Relaxed structures from a DFT study of an adatom of C on free-standing monolayer 2H-WS2

They can include metastable forms and reference structures, such as a clean host or a free molecule. Learned potentials proposed many of the starting structures, and made any amorphous part.

A slab (CS72W36, charge +2), relaxed in r2SCAN+rVV10:
109
Lattice="19.0199 0 0 -9.5099 16.4717 0 0 0 19" pbc="T T F"
S 0.002 1.859 7.732
S -7.899 15.54 7.735
S 7.901 15.541 7.732
S 3.181 1.835 7.775
S 6.346 1.828 7.786
S 9.51 1.827 7.785
S 12.674 1.829 7.782
S 15.841 1.836 7.77
S -1.59 4.56 7.792
S 1.592 4.56 7.794
S 4.758 4.579 7.785
S 7.926 4.575 7.781
S 11.094 4.575 7.78
S 14.263 4.581 7.782
S -3.169 7.318 7.794
S 0.001 7.309 7.8
S 3.17 7.317 7.795
S 6.338 7.321 7.786
S 9.51 7.319 7.781
S 12.682 7.322 7.785
S -4.757 10.068 7.796
S -1.586 10.065 7.8
S 1.586 10.065 7.8
S 4.758 10.067 7.795
S 7.922 10.061 7.785
S 11.099 10.061 7.785
S -6.355 12.814 7.798
S -3.18 12.817 7.803
S 0 12.812 7.8
S 3.18 12.816 7.8
S 6.357 12.813 7.794
S 9.511 12.799 7.774
S -4.765 15.568 7.798
S -1.588 15.556 7.796
S 1.587 15.556 7.794
S 4.766 15.568 7.793
W 0 0 9.181
W 3.148 0.032 9.348
W 15.872 0.032 9.343
W 1.602 2.711 9.345
W 7.928 2.747 9.349
W 11.093 2.747 9.346
W 17.419 2.71 9.343
W 4.765 2.75 9.349
W 14.256 2.75 9.344
W 6.344 5.49 9.348
W 9.51 5.49 9.345
W 12.677 5.491 9.346
W 7.926 8.231 9.348
W 11.094 8.231 9.348
W 9.51 10.969 9.349
W 7.964 13.729 9.345
W 11.055 13.728 9.348
W 6.337 0.006 9.359
W 9.51 0.002 9.356
W 12.684 0.006 9.354
W 0 5.469 9.356
W 3.175 5.484 9.357
W 15.846 5.483 9.354
W -1.586 8.229 9.36
W 1.587 8.229 9.36
W 4.758 8.234 9.356
W 14.262 8.233 9.356
W -3.176 10.982 9.362
W 0 10.981 9.363
W 3.176 10.982 9.361
W 6.348 10.98 9.356
W 12.672 10.979 9.358
W -4.773 13.736 9.362
W -1.589 13.73 9.363
W 1.59 13.73 9.361
W 4.774 13.736 9.357
S 3.195 1.845 10.923
S 6.348 1.837 10.918
S 9.511 1.834 10.915
S 12.674 1.837 10.913
S 15.825 1.845 10.918
S -1.587 4.549 10.911
S 1.587 4.55 10.913
S 4.765 4.578 10.917
S 7.929 4.576 10.912
S 11.093 4.576 10.911
S 14.256 4.577 10.914
S -3.172 7.314 10.92
S 0 7.305 10.92
S 3.173 7.315 10.921
S 6.344 7.317 10.916
S 9.51 7.316 10.912
S 12.676 7.317 10.915
S -4.761 10.065 10.922
S -1.587 10.063 10.924
S 1.588 10.064 10.924
S 4.762 10.066 10.921
S 7.927 10.055 10.917
S 11.092 10.055 10.917
S -6.364 12.821 10.916
S -3.181 12.817 10.923
S 0.001 12.814 10.924
S 3.183 12.818 10.92
S 6.363 12.822 10.913
S 9.508 12.782 10.922
S -4.775 15.571 10.916
S -1.587 15.561 10.923
S 1.59 15.562 10.92
S 4.776 15.571 10.911
S -0.001 1.814 11.025
S -7.94 15.565 11.025
S 7.938 15.565 11.025
C 19.018 0.001 11.268

A slab (CS72W36, charge +2, net moment 2 μB), relaxed in r2SCAN+rVV10:
109
Lattice="19.0199 0 0 -9.5099 16.4717 0 0 0 19" pbc="T T F"
S -7.845 15.508 7.742
S 7.847 15.508 7.742
S 0 1.899 7.765
S 9.51 12.783 7.843
S 3.169 1.847 7.863
S 6.342 1.831 7.876
S 9.51 1.828 7.881
S 12.679 1.831 7.877
S 15.852 1.847 7.863
S -1.584 4.565 7.89
S 1.585 4.565 7.891
S 4.752 4.581 7.882
S 7.924 4.574 7.881
S 11.096 4.574 7.881
S 14.269 4.581 7.882
S -3.166 7.316 7.893
S 0.001 7.313 7.897
S 3.167 7.316 7.894
S 6.335 7.317 7.884
S 9.51 7.314 7.88
S 12.685 7.317 7.884
S -4.753 10.062 7.887
S -1.584 10.063 7.893
S 1.586 10.063 7.893
S 4.755 10.062 7.888
S 7.919 10.051 7.874
S 11.102 10.051 7.873
S -6.346 12.797 7.867
S -3.174 12.811 7.885
S 0.001 12.81 7.889
S 3.176 12.811 7.886
S 6.347 12.798 7.867
S -4.75 15.565 7.867
S -1.584 15.556 7.884
S 1.585 15.556 7.884
S 4.752 15.565 7.868
W 9.51 16.455 9.077
W 3.148 0.019 9.404
W 6.336 0.002 9.44
W 9.51 0.002 9.446
W 12.685 0.002 9.44
W 15.873 0.019 9.404
W -1.561 2.714 9.437
W 1.562 2.714 9.437
W 4.757 2.75 9.436
W 7.924 2.744 9.442
W 11.097 2.744 9.442
W 14.264 2.75 9.436
W 6.341 5.487 9.445
W 9.51 5.488 9.443
W 12.68 5.487 9.445
W 7.924 8.228 9.442
W 11.096 8.228 9.442
W -3.173 10.982 9.449
W 3.174 10.982 9.45
W 6.347 10.98 9.442
W 9.51 10.966 9.427
W 12.674 10.979 9.441
W -4.771 13.735 9.432
W -1.59 13.728 9.447
W 1.591 13.728 9.447
W 4.773 13.736 9.433
W 7.959 13.727 9.398
W 11.062 13.726 9.398
W -3.167 5.482 9.453
W 0 5.476 9.453
W 3.168 5.482 9.453
W -4.755 8.233 9.451
W -1.585 8.231 9.456
W 1.586 8.231 9.456
W 4.756 8.233 9.452
W 0.001 10.982 9.453
S 3.176 1.83 10.986
S 6.337 1.831 11.001
S 9.51 1.831 11.006
S 12.683 1.831 11.001
S 15.845 1.83 10.986
S -1.58 4.547 11.008
S 1.581 4.547 11.008
S 4.758 4.57 11.008
S 7.926 4.572 11.006
S 11.095 4.572 11.006
S 14.263 4.57 11.008
S -3.17 7.315 11.014
S 0 7.31 11.016
S 3.171 7.315 11.015
S 6.342 7.316 11.009
S 9.51 7.316 11.005
S 12.679 7.316 11.009
S -4.762 10.07 11.008
S -1.587 10.068 11.014
S 1.588 10.068 11.014
S 4.763 10.07 11.009
S 7.929 10.06 11
S 11.092 10.06 10.999
S -6.37 12.834 10.984
S -3.187 12.82 11.003
S 0 12.816 11.01
S 3.188 12.821 11.003
S 6.372 12.835 10.985
S 9.511 12.793 10.975
S -4.787 15.568 10.983
S -1.591 15.559 11.005
S 1.592 15.559 11.005
S 4.788 15.568 10.984
C 0 0.101 11.128
S -7.974 15.596 11.067
S 7.976 15.597 11.068
S 0.001 1.867 11.258

A slab (CS72W36, net moment 2 μB), relaxed in r2SCAN+rVV10:
109
Lattice="19.0199 0 0 -9.5099 16.4717 0 0 0 19" pbc="T T F"
S 0.002 1.838 7.09
S 3.171 1.83 7.097
S 6.341 1.83 7.096
S 9.51 1.83 7.097
S 12.68 1.83 7.097
S 15.848 1.838 7.09
S -1.585 4.575 7.099
S 1.586 4.577 7.097
S 4.755 4.575 7.096
S 7.925 4.575 7.096
S 11.095 4.575 7.097
S 14.264 4.577 7.097
S -3.17 7.321 7.098
S 0 7.321 7.098
S 3.17 7.321 7.097
S 6.34 7.32 7.097
S 9.51 7.32 7.097
S 12.681 7.321 7.098
S -4.754 10.065 7.098
S -1.585 10.066 7.099
S 1.585 10.066 7.098
S 4.754 10.064 7.097
S 7.925 10.065 7.097
S 11.097 10.064 7.097
S -6.339 12.811 7.099
S -3.169 12.81 7.098
S 0 12.811 7.098
S 3.17 12.811 7.099
S 6.334 12.805 7.09
S 9.516 12.805 7.09
S -7.916 15.554 7.09
S -4.752 15.556 7.097
S -1.585 15.556 7.097
S 1.583 15.556 7.097
S 4.747 15.554 7.09
S 7.925 15.556 7.117
W 0.024 0.014 8.651
W 6.341 0 8.66
W 9.51 0 8.66
W 15.826 0.014 8.652
W -1.585 2.742 8.659
W 1.585 2.748 8.659
W 4.756 2.745 8.659
W 7.925 2.745 8.659
W 11.094 2.745 8.659
W 14.266 2.748 8.659
W -3.171 5.491 8.661
W 0.001 5.491 8.66
W 3.171 5.49 8.66
W 6.34 5.49 8.659
W 9.51 5.49 8.659
W 12.68 5.49 8.66
W -4.754 8.236 8.661
W -1.585 8.235 8.661
W 1.585 8.236 8.661
W 4.755 8.235 8.66
W 7.925 8.235 8.659
W 11.095 8.235 8.66
W -6.34 10.98 8.661
W -3.17 10.981 8.661
W 0 10.981 8.661
W 3.17 10.98 8.661
W 6.338 10.98 8.659
W 9.513 10.98 8.659
W -7.927 13.727 8.659
W -4.754 13.726 8.66
W -1.585 13.726 8.661
W 1.584 13.727 8.661
W 4.758 13.727 8.66
W 7.925 13.698 8.652
W -6.338 16.469 8.658
W 3.168 16.469 8.659
S 0.003 1.833 10.225
S 3.171 1.83 10.221
S 6.34 1.83 10.222
S 9.51 1.83 10.222
S 12.679 1.83 10.222
S 15.848 1.834 10.225
S -1.585 4.573 10.222
S 1.586 4.576 10.223
S 4.756 4.575 10.222
S 7.925 4.575 10.222
S 11.094 4.575 10.223
S 14.264 4.576 10.223
S -3.17 7.32 10.224
S 0 7.32 10.224
S 3.171 7.32 10.223
S 6.341 7.32 10.222
S 9.51 7.32 10.223
S 12.68 7.32 10.223
S -4.755 10.066 10.224
S -1.585 10.066 10.224
S 1.585 10.066 10.224
S 4.755 10.064 10.223
S 7.925 10.065 10.222
S 11.096 10.064 10.223
S -6.341 12.812 10.222
S -3.17 12.811 10.224
S 0 12.811 10.224
S 3.171 12.812 10.222
S 6.338 12.807 10.225
S 9.512 12.807 10.225
S -7.92 15.557 10.225
S -4.753 15.557 10.223
S -1.585 15.557 10.223
S 1.584 15.557 10.223
S 4.751 15.556 10.225
S 7.927 15.557 10.199
C 7.933 15.559 11.91

A slab (CS72W36), relaxed in r2SCAN+rVV10:
109
Lattice="19.0199 0 0 -9.5099 16.4717 0 0 0 19" pbc="T T F"
S 6.343 1.822 7.747
S 9.524 1.826 7.738
S 4.768 4.563 7.716
S 7.945 4.561 7.711
S 11.123 4.56 7.733
S -0.015 7.312 7.744
S 3.166 7.335 7.688
S 6.352 7.31 7.678
S 9.534 7.305 7.695
S 12.702 7.302 7.727
S -4.752 10.066 7.729
S -1.599 10.069 7.728
S 1.563 10.071 7.698
S 4.739 10.063 7.666
S 7.936 10.054 7.671
S 11.116 10.057 7.702
S -6.338 12.827 7.743
S -3.188 12.827 7.744
S -0.022 12.822 7.723
S 3.146 12.819 7.697
S 6.305 12.792 7.672
S 9.533 12.809 7.702
S -1.602 15.564 7.747
S 1.578 15.566 7.735
S 4.741 15.569 7.741
S 3.163 1.833 7.795
S 12.712 1.831 7.765
S -1.568 4.525 7.843
S 14.296 4.549 7.78
S 1.584 4.602 7.76
S -3.163 7.303 7.751
S 7.884 15.536 7.759
S -7.939 15.588 7.797
S -4.791 15.58 7.788
S 15.922 1.84 7.863
S 0.026 1.838 7.974
W 4.765 8.244 9.236
W 7.935 8.229 9.24
W 3.162 10.979 9.247
W 6.33 10.958 9.227
W 9.513 10.964 9.249
W 7.888 13.653 9.25
W 6.337 0.005 9.324
W 9.505 -0.001 9.303
W 7.938 2.747 9.294
W 11.106 2.74 9.308
W 4.778 2.756 9.314
W -3.167 5.503 9.348
W 0.014 5.522 9.347
W 3.204 5.533 9.273
W 6.359 5.496 9.261
W 9.524 5.487 9.274
W 12.691 5.484 9.308
W -4.753 8.237 9.297
W -1.588 8.25 9.303
W 11.104 8.228 9.269
W 1.588 8.252 9.27
W -3.176 10.988 9.297
W -0.008 10.988 9.279
W 12.678 10.979 9.286
W -4.765 13.73 9.322
W -1.595 13.731 9.302
W 1.573 13.724 9.281
W 4.735 13.707 9.265
W 11.09 13.719 9.308
W 6.318 16.422 9.348
W 3.159 16.464 9.312
W 3.151 0.018 9.377
W 14.273 2.731 9.363
W 1.668 2.857 9.396
W 9.423 16.378 9.399
W -1.559 2.762 9.499
S 4.791 4.613 10.844
S 7.936 4.59 10.838
S 6.351 7.335 10.806
S 9.508 7.324 10.822
S 3.202 7.368 10.822
S 1.592 10.079 10.828
S 4.756 10.061 10.8
S 7.918 10.052 10.799
S 11.083 10.056 10.83
S 3.16 12.79 10.827
S 6.31 12.751 10.812
S 9.488 12.767 10.829
S 6.365 1.845 10.875
S 9.513 1.832 10.865
S 12.666 1.814 10.892
S 3.231 1.863 10.925
S 11.092 4.58 10.859
S 14.256 4.583 10.902
S 1.673 4.728 10.9
S 12.674 7.327 10.854
S -3.175 7.355 10.879
S 0.015 7.375 10.87
S -4.763 10.07 10.856
S -1.584 10.084 10.857
S -6.351 12.794 10.87
S -3.172 12.81 10.871
S -0.002 12.808 10.851
S 7.828 15.375 10.878
S -7.95 15.521 10.919
S 1.571 15.54 10.862
S 4.716 15.505 10.874
S -4.751 15.553 10.901
S -1.584 15.554 10.874
S 15.83 1.785 10.961
S -1.603 4.674 10.955
C -0.589 1.052 11.093
S 0.243 2.433 11.334

A slab (CS72W36, net moment 2 μB), relaxed in r2SCAN+rVV10:
109
Lattice="19.0199 0 0 -9.5099 16.4717 0 0 0 19" pbc="T T F"
S 6.361 1.835 7.649
S 4.771 4.59 7.649
S 3.181 1.836 7.666
S 9.535 1.838 7.672
S 12.712 1.834 7.735
S -0.008 1.851 7.746
S -1.598 4.546 7.746
S 1.582 4.598 7.673
S 7.949 4.589 7.666
S 11.117 4.58 7.704
S 14.278 4.553 7.747
S -3.18 7.305 7.718
S -0.016 7.314 7.686
S 3.169 7.332 7.659
S 6.36 7.338 7.673
S 9.526 7.337 7.704
S 12.682 7.321 7.723
S -4.773 10.064 7.718
S -1.601 10.056 7.688
S 1.576 10.064 7.672
S 4.756 10.072 7.687
S 7.945 10.091 7.735
S 11.082 10.088 7.747
S -6.371 12.813 7.746
S -3.183 12.799 7.685
S -0.005 12.803 7.672
S 3.176 12.814 7.71
S -7.909 15.538 7.746
S -4.737 15.542 7.672
S -1.575 15.549 7.659
S 1.592 15.553 7.686
S 15.864 1.769 7.833
S 6.348 12.826 7.791
S 9.464 12.853 7.833
S 4.772 15.555 7.79
S 7.937 15.563 8.015
W 3.228 0.007 9.247
W 6.361 0.005 9.219
W 9.504 0.001 9.231
W 1.621 2.79 9.247
W 4.78 2.759 9.211
W 7.937 2.751 9.221
W 3.185 5.505 9.219
W 6.352 5.497 9.221
W 1.581 8.234 9.233
W 4.753 8.229 9.232
W -0.009 10.975 9.239
W 3.152 10.966 9.25
W -1.588 13.723 9.233
W 1.563 13.717 9.25
W 11.097 2.748 9.265
W 14.27 2.742 9.335
W -3.169 5.492 9.301
W 0.007 5.5 9.262
W 9.518 5.494 9.252
W 12.684 5.49 9.287
W -4.754 8.236 9.283
W -1.588 8.234 9.26
W 7.929 8.235 9.265
W 11.097 8.239 9.287
W 6.318 10.949 9.289
W -6.338 10.98 9.301
W -3.172 10.978 9.26
W 9.51 10.986 9.335
W -4.743 13.727 9.262
W 4.715 13.703 9.328
W 3.131 16.467 9.288
W 0.15 0.085 9.389
W -1.566 2.751 9.355
W -7.91 13.738 9.355
W 7.849 13.666 9.46
W 6.25 16.435 9.46
S 6.356 1.84 10.777
S 9.496 1.829 10.8
S 3.225 1.861 10.792
S 1.625 4.614 10.807
S 4.772 4.583 10.778
S 7.923 4.573 10.793
S 11.084 4.575 10.831
S -3.162 7.334 10.845
S 0.011 7.331 10.815
S 3.172 7.318 10.791
S 6.333 7.308 10.801
S 9.505 7.31 10.831
S 12.682 7.321 10.848
S 4.717 10.022 10.819
S -4.739 10.066 10.845
S -1.582 10.067 10.816
S 1.567 10.052 10.804
S -3.155 12.814 10.815
S -0.021 12.802 10.804
S 3.105 12.773 10.838
S 1.528 15.544 10.819
S -4.701 15.571 10.806
S -1.585 15.558 10.79
S 12.646 1.832 10.859
S 15.847 1.849 10.938
S 0.099 1.957 10.887
S -1.565 4.614 10.868
S 14.26 4.591 10.871
S 7.91 10.034 10.859
S 11.107 10.053 10.871
S 6.225 12.677 10.917
S -6.296 12.808 10.867
S 9.526 12.798 10.938
S 4.581 15.523 10.917
S -7.764 15.578 10.887
C 8.75 16.032 11.127
S 7.346 15.222 11.351

A slab (CS72W36, charge +1, net moment 1 μB), relaxed in r2SCAN+rVV10:
109
Lattice="19.0199 0 0 -9.5099 16.4717 0 0 0 19" pbc="T T F"
S 6.345 7.304 7.648
S 9.523 7.299 7.65
S 7.927 10.048 7.627
S 11.109 10.049 7.641
S 4.743 10.06 7.634
S 6.312 12.794 7.638
S 9.519 12.799 7.642
S 6.332 1.833 7.713
S 9.519 1.831 7.699
S 12.712 1.836 7.731
S 14.288 4.546 7.733
S 4.759 4.561 7.699
S 7.934 4.562 7.678
S 11.113 4.559 7.69
S -3.161 7.302 7.694
S -0.006 7.31 7.703
S 3.168 7.323 7.665
S 12.695 7.297 7.671
S -4.747 10.059 7.661
S -1.589 10.067 7.671
S 1.573 10.068 7.658
S -6.327 12.81 7.665
S -3.175 12.825 7.677
S -0.01 12.824 7.673
S 3.155 12.821 7.66
S 7.863 15.54 7.696
S -7.903 15.563 7.699
S -4.775 15.584 7.722
S -1.595 15.571 7.697
S 1.583 15.571 7.695
S 4.742 15.573 7.71
S 15.92 1.847 7.836
S 3.141 1.857 7.779
S -1.562 4.526 7.806
S 1.585 4.583 7.763
S 0.03 1.857 7.911
W 6.354 5.494 9.237
W 9.519 5.487 9.235
W -4.756 8.238 9.235
W 4.766 8.244 9.209
W 7.932 8.227 9.202
W 11.1 8.226 9.214
W 1.589 8.254 9.237
W -3.173 10.986 9.231
W -0.004 10.989 9.229
W 3.167 10.981 9.212
W 6.334 10.96 9.192
W 9.512 10.96 9.194
W 12.681 10.971 9.216
W -4.759 13.724 9.249
W -1.59 13.731 9.246
W 1.578 13.727 9.239
W 4.742 13.71 9.232
W 7.9 13.666 9.209
W 11.1 13.699 9.229
W 3.158 0.005 9.312
W 6.338 0.005 9.275
W 9.506 0.002 9.262
W 7.932 2.747 9.26
W 11.1 2.744 9.269
W 14.271 2.742 9.331
W 4.769 2.755 9.295
W -3.179 5.51 9.298
W 0.007 5.533 9.318
W 3.204 5.53 9.262
W 12.685 5.486 9.261
W -1.587 8.252 9.251
W 9.474 16.34 9.285
W 6.313 16.433 9.311
W 3.16 16.468 9.278
W 1.638 2.838 9.409
W -1.559 2.774 9.477
C -0.424 1.111 10.776
S 6.364 1.834 10.841
S 9.51 1.831 10.827
S 4.792 4.609 10.83
S 7.938 4.589 10.808
S 11.089 4.584 10.819
S 6.354 7.338 10.778
S 9.511 7.327 10.78
S 12.673 7.334 10.799
S -3.182 7.367 10.825
S 0.007 7.389 10.835
S 3.2 7.376 10.798
S -4.762 10.071 10.791
S -1.588 10.088 10.801
S 1.59 10.085 10.789
S 4.76 10.067 10.768
S 7.926 10.054 10.758
S 11.089 10.056 10.771
S -6.343 12.784 10.796
S -3.173 12.807 10.805
S -0.003 12.809 10.802
S 3.163 12.794 10.791
S 6.324 12.756 10.775
S 9.504 12.764 10.77
S 7.844 15.394 10.838
S -7.923 15.485 10.836
S -4.748 15.539 10.839
S -1.584 15.549 10.825
S 1.57 15.541 10.824
S 4.717 15.509 10.84
S 3.223 1.832 10.899
S 12.658 1.821 10.856
S 15.81 1.796 10.932
S 14.246 4.599 10.861
S -1.629 4.709 10.915
S 1.664 4.747 10.887
S 0.18 2.487 11.373

A slab (CS72W36, charge +2), relaxed in HSE06:
109
Lattice="18.9535 0 0 -9.4768 16.4142 0 0 0 19" pbc="T T F"
S 3.169 1.829 7.806
S 6.324 1.823 7.818
S 9.477 1.821 7.819
S 12.63 1.823 7.817
S 15.785 1.83 7.806
S 0 1.857 7.755
S -1.584 4.543 7.827
S 1.585 4.543 7.827
S 4.74 4.565 7.818
S 7.898 4.56 7.815
S 11.055 4.56 7.815
S 14.213 4.565 7.817
S -3.158 7.292 7.828
S 0 7.283 7.833
S 3.158 7.292 7.828
S 6.316 7.297 7.819
S 9.477 7.294 7.815
S 12.638 7.297 7.819
S -4.74 10.034 7.828
S -1.581 10.03 7.832
S 1.581 10.03 7.832
S 4.741 10.034 7.828
S 7.893 10.027 7.817
S 11.06 10.027 7.817
S -6.335 12.771 7.827
S -3.169 12.773 7.834
S 0 12.768 7.832
S 3.17 12.773 7.833
S 6.335 12.77 7.827
S 9.477 12.755 7.806
S -7.868 15.486 7.756
S -4.75 15.515 7.828
S -1.583 15.503 7.828
S 1.583 15.503 7.828
S 4.75 15.515 7.827
S 7.869 15.486 7.755
W 0 0 9.188
W 3.134 0.032 9.374
W 6.313 0.006 9.385
W 9.477 0.002 9.385
W 12.641 0.006 9.385
W 15.819 0.032 9.373
W 1.595 2.698 9.373
W 4.747 2.741 9.376
W 7.9 2.738 9.377
W 11.054 2.738 9.377
W 14.206 2.741 9.375
W 17.359 2.698 9.373
W 0 5.449 9.386
W 3.162 5.464 9.385
W 6.321 5.472 9.377
W 9.477 5.471 9.375
W 12.633 5.472 9.377
W 15.792 5.464 9.385
W -1.58 8.201 9.389
W 1.581 8.201 9.389
W 4.741 8.206 9.385
W 7.898 8.204 9.377
W 11.055 8.204 9.377
W 14.213 8.206 9.384
W -3.165 10.945 9.389
W 0 10.943 9.39
W 3.165 10.945 9.389
W 6.326 10.944 9.385
W 9.477 10.933 9.376
W 12.628 10.944 9.385
W -4.758 13.69 9.387
W -1.584 13.682 9.389
W 1.584 13.682 9.389
W 4.758 13.69 9.386
W 7.938 13.684 9.373
W 11.016 13.684 9.373
S 3.184 1.838 10.944
S 6.324 1.831 10.94
S 9.477 1.828 10.94
S 12.63 1.831 10.94
S 15.77 1.838 10.944
S -1.581 4.532 10.937
S 1.581 4.532 10.937
S 4.747 4.561 10.94
S 7.9 4.561 10.937
S 11.054 4.561 10.936
S 14.206 4.561 10.94
S -3.161 7.289 10.944
S 0 7.28 10.944
S 3.161 7.289 10.945
S 6.322 7.293 10.94
S 9.477 7.292 10.937
S 12.632 7.293 10.939
S -4.744 10.032 10.945
S -1.582 10.029 10.947
S 1.582 10.029 10.947
S 4.745 10.032 10.945
S 7.9 10.022 10.94
S 11.053 10.022 10.94
S 9.477 12.738 10.944
S -6.342 12.779 10.938
S -3.172 12.774 10.944
S 0 12.77 10.947
S 3.172 12.774 10.944
S 6.343 12.779 10.937
S -4.761 15.518 10.938
S -1.583 15.507 10.945
S 1.584 15.507 10.944
S 4.762 15.518 10.937
S 0 1.803 11.061
S -7.915 15.513 11.061
S 7.915 15.513 11.061
C 0 0 11.245

A slab (CS72W36, net moment 2 μB), relaxed in HSE06:
109
Lattice="18.9535 0 0 -9.4768 16.4142 0 0 0 19" pbc="T T F"
S 0.002 1.831 7.094
S 3.159 1.824 7.1
S 6.318 1.824 7.099
S 9.477 1.824 7.099
S 12.636 1.824 7.1
S 15.793 1.832 7.095
S -1.579 4.56 7.102
S 1.58 4.562 7.1
S 4.739 4.56 7.099
S 7.898 4.559 7.099
S 11.056 4.56 7.099
S 14.215 4.562 7.1
S -3.159 7.296 7.101
S 0 7.296 7.101
S 3.159 7.296 7.101
S 6.318 7.295 7.099
S 9.477 7.295 7.099
S 12.636 7.296 7.101
S -4.738 10.031 7.101
S -1.579 10.031 7.102
S 1.579 10.031 7.101
S 4.737 10.029 7.1
S 7.898 10.031 7.1
S 11.058 10.029 7.1
S -6.317 12.766 7.102
S -3.158 12.766 7.101
S 0 12.766 7.101
S 3.159 12.767 7.102
S 6.313 12.761 7.094
S 9.483 12.761 7.095
S -7.889 15.5 7.095
S -4.736 15.502 7.1
S -1.579 15.502 7.101
S 1.577 15.502 7.1
S 4.731 15.5 7.095
S 7.898 15.502 7.122
W 0.023 0.013 8.653
W 6.319 0 8.658
W 9.476 0 8.658
W 15.772 0.013 8.653
W -1.579 2.734 8.659
W 1.579 2.739 8.658
W 4.739 2.736 8.657
W 7.898 2.736 8.657
W 11.056 2.736 8.657
W 14.216 2.739 8.658
W -3.16 5.472 8.659
W 0.001 5.472 8.659
W 3.16 5.472 8.658
W 6.318 5.471 8.657
W 9.477 5.471 8.657
W 12.635 5.472 8.658
W -4.738 8.207 8.659
W -1.579 8.207 8.66
W 1.579 8.207 8.659
W 4.739 8.206 8.658
W 7.897 8.206 8.657
W 11.056 8.206 8.658
W -6.317 10.942 8.659
W -3.159 10.943 8.66
W 0 10.943 8.66
W 3.159 10.942 8.659
W 6.315 10.942 8.658
W 9.48 10.942 8.658
W -7.899 13.679 8.659
W -4.737 13.679 8.659
W -1.579 13.678 8.659
W 1.579 13.679 8.659
W 4.741 13.679 8.659
W 7.898 13.652 8.653
W -6.316 16.413 8.658
W 3.157 16.412 8.658
S 0.003 1.829 10.22
S 3.16 1.825 10.216
S 6.318 1.824 10.216
S 9.477 1.824 10.216
S 12.635 1.824 10.215
S 15.792 1.829 10.22
S -1.579 4.559 10.216
S 1.581 4.561 10.217
S 4.739 4.559 10.216
S 7.898 4.559 10.216
S 11.056 4.559 10.216
S 14.214 4.561 10.217
S -3.159 7.295 10.218
S 0 7.295 10.218
S 3.16 7.295 10.217
S 6.319 7.295 10.216
S 9.476 7.294 10.216
S 12.635 7.295 10.217
S -4.738 10.031 10.218
S -1.579 10.031 10.218
S 1.58 10.031 10.218
S 4.738 10.029 10.217
S 7.897 10.029 10.216
S 11.057 10.029 10.217
S -6.318 12.767 10.216
S -3.159 12.767 10.218
S 0 12.767 10.218
S 3.16 12.767 10.216
S 6.315 12.761 10.22
S 9.48 12.761 10.22
S -7.891 15.502 10.219
S -4.736 15.503 10.217
S -1.579 15.503 10.217
S 1.578 15.503 10.217
S 4.733 15.502 10.219
S 7.897 15.502 10.195
C 7.897 15.503 11.906

A slab (CS72W36), relaxed in HSE06:
109
Lattice="18.9535 0 0 -9.4768 16.4142 0 0 0 19" pbc="T T F"
S 9.49 1.819 7.747
S 4.75 4.545 7.725
S 7.916 4.544 7.719
S 11.084 4.543 7.741
S 3.153 7.307 7.696
S 6.329 7.283 7.685
S 9.5 7.278 7.703
S 12.657 7.275 7.735
S -4.736 10.03 7.736
S -1.594 10.033 7.735
S 1.557 10.035 7.705
S 4.722 10.027 7.673
S 7.908 10.019 7.678
S 11.077 10.021 7.709
S 6.282 12.747 7.679
S -0.022 12.777 7.731
S 3.134 12.774 7.705
S 9.5 12.764 7.709
S 1.572 15.512 7.743
S 4.727 15.516 7.75
S 3.151 1.825 7.805
S 6.32 1.814 7.756
S 12.668 1.824 7.774
S 14.245 4.532 7.787
S 1.576 4.582 7.769
S -3.153 7.277 7.758
S -0.016 7.285 7.75
S -6.317 12.782 7.751
S -3.177 12.782 7.752
S -7.911 15.536 7.807
S -4.776 15.526 7.797
S -1.598 15.51 7.756
S 7.858 15.484 7.767
S 15.867 1.834 7.871
S -1.564 4.507 7.851
S 0.02 1.832 7.973
W 4.747 8.214 9.238
W 7.906 8.2 9.242
W 3.151 10.94 9.25
W 6.307 10.919 9.23
W 6.314 0.005 9.329
W 9.472 -0.001 9.307
W 4.76 2.745 9.319
W 7.909 2.736 9.298
W 11.066 2.73 9.311
W 0.012 5.502 9.35
W 3.19 5.512 9.276
W 6.335 5.476 9.264
W 9.49 5.467 9.277
W 12.646 5.464 9.311
W -4.737 8.208 9.299
W -1.583 8.22 9.306
W 1.582 8.222 9.273
W 11.064 8.199 9.271
W -3.165 10.949 9.299
W -0.008 10.949 9.281
W 9.479 10.925 9.251
W 12.633 10.94 9.289
W 7.862 13.607 9.252
W -4.749 13.682 9.325
W -1.589 13.682 9.306
W 1.567 13.675 9.284
W 4.718 13.659 9.268
W 11.05 13.671 9.311
W 3.149 16.406 9.316
W 3.139 0.018 9.382
W 14.224 2.721 9.366
W 1.655 2.839 9.399
W -3.156 5.482 9.35
W 9.391 16.326 9.403
W 6.297 16.366 9.352
W -1.554 2.753 9.502
S 4.773 4.596 10.843
S 7.907 4.574 10.837
S 3.189 7.34 10.82
S 6.328 7.309 10.804
S 9.474 7.299 10.82
S 1.587 10.043 10.826
S 4.739 10.026 10.798
S 7.889 10.017 10.796
S 11.044 10.02 10.828
S 3.149 12.745 10.826
S 6.289 12.707 10.809
S 9.453 12.722 10.826
S -0.002 12.762 10.849
S 6.342 1.838 10.875
S 9.48 1.824 10.864
S 12.621 1.807 10.891
S 3.219 1.857 10.925
S 11.053 4.563 10.858
S 14.205 4.567 10.901
S 1.665 4.708 10.897
S -3.164 7.329 10.877
S 0.015 7.349 10.868
S 12.629 7.301 10.852
S -4.747 10.034 10.854
S -1.579 10.048 10.854
S -6.331 12.748 10.868
S -3.162 12.764 10.869
S 7.804 15.321 10.874
S -7.924 15.463 10.918
S -4.734 15.497 10.901
S -1.578 15.499 10.873
S 1.566 15.485 10.861
S 4.701 15.45 10.873
S 15.771 1.779 10.958
S -1.598 4.659 10.954
C -0.589 1.045 11.11
S 0.237 2.431 11.327
